Relaxed point defects in CsNbCu2O4 (I4/mcm)

Each is one defect in a periodic cell, named by the atoms that it adds and removes. Nearby atoms may have rearranged, and its site needn't be the most stable one. Unless it was free, the lattice is the bulk crystal's, which may come from another functional.

Zr in place of one Nb atom (Cs8Cu16Nb7O32Zr, charge -1), loosely relaxed in r2SCAN:
64
Lattice="-7.8634 -7.8634 0 7.8634 -7.8634 0 0 0 11.2603" pbc="T T T"
Cu 1.054 -10.745 0.003
Cu -4.947 -6.864 0.034
Cu 2.914 -6.859 0.038
Cu 1.012 -2.923 0.041
O -1.226 -12.963 1.742
O 5.097 -8.953 1.748
O -1.162 -5.016 1.749
O 1.133 -10.596 1.775
O -2.781 -8.94 1.753
O -4.996 -6.732 1.826
O 2.852 -6.72 1.831
O 1.068 -2.79 1.833
Cs 0.033 -15.667 2.806
Cs -3.908 -11.794 2.811
Zr -0.047 -11.793 2.804
Cs 3.832 -11.794 2.809
Nb -3.882 -7.862 2.827
Cs 0.034 -7.927 2.821
Nb 3.984 -7.863 2.802
Nb -0.055 -3.932 2.814
O 1.139 -12.986 3.829
O -5.012 -9.007 3.798
O 2.87 -8.997 3.799
O 1.071 -5.072 3.795
O -1.227 -10.644 3.887
O -2.771 -6.77 3.881
O 5.082 -6.786 3.878
O -1.163 -2.848 3.878
Cu 1.048 -12.822 5.6
Cu -4.949 -8.868 5.591
Cu 2.922 -8.87 5.59
Cu 1.017 -4.936 5.587
Cu -1.054 -10.76 5.655
Cu -2.918 -6.855 5.673
Cu 4.945 -6.857 5.668
Cu -1.017 -2.926 5.668
O 1.166 -12.89 7.404
O -5.096 -8.954 7.385
O 2.775 -8.949 7.384
O 1.162 -5.016 7.381
O -1.088 -10.645 7.463
O -2.855 -6.718 7.469
O 5.005 -6.722 7.463
O -1.074 -2.788 7.463
Cs -3.867 -11.794 8.438
Nb 0.034 -11.798 8.437
Nb -3.982 -7.866 8.44
Cs -0.033 -7.889 8.444
Nb 3.882 -7.863 8.448
Cs 7.831 -7.834 8.436
Cs -3.927 -3.931 8.443
Nb 0.052 -3.93 8.444
O -1.087 -12.943 9.424
O -2.859 -9.006 9.428
O 5.012 -9.007 9.421
O -1.074 -5.073 9.424
O 1.165 -10.697 9.46
O -5.092 -6.78 9.501
O 2.767 -6.774 9.503
O 1.161 -2.844 9.507
Cu -1.062 -12.855 11.233
Cu -2.92 -8.873 11.224
Cu 4.95 -8.867 11.217
Cu -1.018 -4.936 11.219

Zr in place of one Nb atom (Cs8Cu16Nb7O32Zr, charge +1, atomic moments summing to 1.9 μB), loosely relaxed in r2SCAN:
64
Lattice="-7.8634 -7.8634 0 7.8634 -7.8634 0 0 0 11.2603" pbc="T T T"
Cu -4.938 -6.883 0.038
Cu 2.917 -6.873 0.038
Cu 1.005 -2.928 0.041
O -1.209 -12.959 1.704
O 1.095 -10.645 1.712
O -2.778 -8.944 1.743
O 5.094 -8.947 1.746
O -1.159 -5.016 1.746
O -5.007 -6.727 1.827
O 2.854 -6.725 1.829
O 1.071 -2.788 1.831
Zr -0.06 -11.803 2.806
Cs 3.885 -11.795 2.805
Nb -3.879 -7.862 2.819
Cs 0.033 -7.879 2.803
Nb 3.985 -7.862 2.809
Cs -7.835 -7.845 2.823
Nb -0.052 -3.932 2.814
Cs 3.913 -3.936 2.81
O -5.006 -9.002 3.799
O 2.863 -9.004 3.798
O 1.074 -5.071 3.801
O 1.108 -12.948 3.906
O -1.214 -10.656 3.913
O -2.773 -6.775 3.883
O 5.084 -6.78 3.887
O -1.159 -2.849 3.882
Cu 0.952 -12.726 5.645
Cu -0.977 -10.849 5.648
Cu -4.942 -8.86 5.589
Cu 2.938 -8.863 5.588
Cu 1.007 -4.925 5.591
Cu -2.921 -6.864 5.672
Cu 4.935 -6.868 5.673
Cu -1.004 -2.939 5.669
O 1.163 -12.894 7.419
O -1.083 -10.662 7.435
O 2.778 -8.951 7.378
O -5.09 -8.949 7.381
O 1.16 -5.015 7.382
O -2.857 -6.724 7.466
O 5.01 -6.716 7.466
O -1.073 -2.79 7.462
Cs -3.926 -11.798 8.444
Nb 0.045 -11.785 8.436
Nb -3.981 -7.868 8.445
Nb 3.882 -7.863 8.443
Cs -0.028 -7.847 8.433
Cs -3.887 -3.931 8.446
Nb 0.055 -3.928 8.445
Cs 7.833 -7.883 8.452
O -1.067 -12.916 9.436
O 1.166 -10.68 9.45
O -2.852 -9.014 9.422
O 5.009 -9.001 9.425
O -1.071 -5.071 9.425
O -5.092 -6.785 9.508
O 2.771 -6.782 9.507
O 1.161 -2.842 9.51
Cu -0.956 -12.75 11.228
Cu 0.947 -10.837 11.227
Cu -2.931 -8.863 11.216
Cu 4.947 -8.854 11.218
Cu -1.007 -4.925 11.218

Zr in place of one Nb atom (Cs8Cu16Nb7O32Zr, atomic moments summing to 1 μB), loosely relaxed in r2SCAN:
64
Lattice="-7.8634 -7.8634 0 7.8634 -7.8634 0 0 0 11.2603" pbc="T T T"
Cu 1.087 -10.717 0.007
Cu -4.947 -6.869 0.038
Cu 2.913 -6.86 0.036
Cu 1.017 -2.927 0.04
O -1.206 -12.981 1.724
O 5.094 -8.951 1.746
O 1.15 -10.609 1.763
O -2.778 -8.947 1.752
O -5.006 -6.725 1.828
O 2.853 -6.722 1.83
O -1.151 -5.03 1.75
O 1.082 -2.799 1.832
Zr -0.024 -11.816 2.779
Cs 3.906 -11.788 2.805
Cs -7.836 -7.87 2.808
Nb -3.884 -7.862 2.819
Cs 0.035 -7.891 2.812
Nb 3.983 -7.864 2.806
Nb -0.049 -3.936 2.811
Cs 3.926 -3.935 2.804
O -5.01 -9.004 3.798
O 2.865 -9.002 3.797
O 1.077 -5.078 3.793
O 1.139 -12.983 3.862
O -1.18 -10.695 3.908
O -2.776 -6.774 3.88
O 5.087 -6.781 3.875
O -1.157 -2.853 3.878
Cu 0.994 -12.771 5.612
Cu -4.953 -8.866 5.591
Cu 2.923 -8.868 5.588
Cu 1.011 -4.935 5.585
Cu -0.957 -10.857 5.656
Cu -2.921 -6.852 5.672
Cu 4.944 -6.857 5.665
Cu -1.02 -2.928 5.671
O 1.152 -12.881 7.404
O -1.072 -10.663 7.448
O -5.096 -8.951 7.384
O 2.77 -8.952 7.381
O 1.154 -5.014 7.38
O -2.861 -6.72 7.467
O 5.007 -6.717 7.46
O -1.082 -2.786 7.465
Cs -3.919 -11.798 8.441
Nb -3.984 -7.867 8.445
Nb 3.881 -7.861 8.44
Cs 7.826 -7.872 8.445
Cs -0.032 -7.843 8.443
Cs -3.89 -3.928 8.447
Nb 0.045 -3.928 8.445
Nb 0.035 -11.799 8.459
O -1.093 -12.936 9.437
O -2.857 -9.011 9.426
O 5.007 -9.004 9.42
O -1.082 -5.071 9.423
O 1.156 -10.692 9.477
O -5.096 -6.78 9.505
O 2.768 -6.776 9.502
O 1.154 -2.839 9.505
Cu -1.08 -12.888 11.231
Cu -2.925 -8.872 11.222
Cu 4.948 -8.866 11.214
Cu -1.013 -4.943 11.219
